Relaxed point defects in HfScN3Li2 (P2/m)

Each is one defect in a periodic cell, named by the atoms that it adds and removes. Nearby atoms may have rearranged, and its site needn't be the most stable one. Unless it was free, the lattice is the bulk crystal's, which may come from another functional.

One N vacancy (Hf16Li32N47Sc16), relaxed in r2SCAN:
111
Lattice="5.5817 -6.4476 -0.002 5.5817 6.4476 -0.002 -9.3069 0 16.0432" pbc="T T T"
N 4.651 -4.834 1.197
N 7.441 -3.22 1.2
N 4.648 -1.611 1.196
N 1.859 0 1.204
N 7.444 0 1.2
N 4.648 1.611 1.196
N 7.441 3.22 1.2
N 4.651 4.834 1.197
Li 3.718 0 1.989
Li 3.716 -3.225 2.067
Li 0.929 -1.628 2.076
Li 6.512 -1.605 2.078
Li 9.309 0 2.074
Li 0.929 1.628 2.076
Li 6.512 1.605 2.078
Li 3.716 3.225 2.067
Li 4.631 -4.834 3.339
Li 4.642 -1.641 3.322
Li 1.819 0 3.334
Li 4.642 1.641 3.322
Li 4.631 4.834 3.339
Li 1.891 -3.218 3.37
Li 7.467 0 3.364
Li 1.891 3.218 3.37
N 3.747 -3.213 4.226
N 0.908 -1.615 4.24
N 6.468 -1.595 4.237
N -1.823 0 4.224
N 0.908 1.615 4.24
N 6.468 1.595 4.237
N 3.747 3.213 4.226
Sc 2.822 -4.835 5.385
Hf -0.024 -3.243 5.361
Hf 0 0 5.362
Hf -0.024 3.243 5.361
Sc 2.822 4.835 5.385
Sc 2.742 -1.687 5.467
Hf 5.697 0 5.456
Sc 2.742 1.687 5.467
N 1.851 -3.211 6.728
N -0.925 -1.609 6.725
N 4.667 -1.604 6.707
N -3.761 0 6.718
N 1.855 0 6.714
N -0.925 1.609 6.725
N 4.667 1.604 6.707
N 1.851 3.211 6.728
Sc -1.86 -3.215 8.042
Sc 0.92 -1.611 8.039
Sc -1.848 0 8.031
Sc 3.719 0 8.009
Sc 0.92 1.611 8.039
Sc -1.86 3.215 8.042
Sc 0.927 -4.823 8.053
Sc 0.927 4.823 8.053
N 0.013 -3.225 9.301
N -2.808 -1.612 9.315
N 2.772 -1.611 9.318
N 0.013 0 9.302
N 5.601 0 9.303
N -2.808 1.612 9.315
N 2.772 1.611 9.318
N 0.013 3.225 9.301
Sc -0.94 -4.838 10.652
Hf 1.869 -3.221 10.697
Sc -0.939 -1.611 10.656
Hf -3.717 0 10.693
Hf 1.871 0 10.687
Sc -0.939 1.611 10.656
Hf 1.869 3.221 10.697
Sc -0.94 4.838 10.652
N -1.896 -3.223 11.814
N -4.623 -1.612 11.81
N 0.959 -1.612 11.808
N -1.894 0 11.812
N 3.686 0 11.81
N -4.623 1.612 11.81
N 0.959 1.612 11.808
N -1.896 3.223 11.814
Li -2.761 -4.836 12.695
Li -0.041 -3.224 12.67
Li -2.761 -1.609 12.694
Li -5.622 0 12.673
Li -0.035 0 12.669
Li -2.761 1.609 12.694
Li -0.041 3.224 12.67
Li -2.761 4.836 12.695
Li -4.647 -1.613 13.939
Li 0.934 -1.613 13.941
Li -4.647 1.613 13.939
Li 0.934 1.613 13.941
Li -1.876 -3.22 13.953
Li -7.458 0 13.955
Li -1.869 0 13.953
Li -1.876 3.22 13.953
N -2.796 -4.834 14.832
N -5.589 -3.223 14.824
N -2.795 -1.61 14.831
N -5.589 0 14.822
N -0.005 0 14.824
N -2.795 1.61 14.831
N -5.589 3.223 14.824
N -2.796 4.834 14.832
Hf -3.727 -3.221 16.037
Hf -6.519 -1.616 16.023
Hf -0.934 -1.61 16.032
Hf -3.723 0 16.026
Hf 1.856 0 16.038
Hf -6.519 1.616 16.023
Hf -0.934 1.61 16.032
Hf -3.727 3.221 16.037
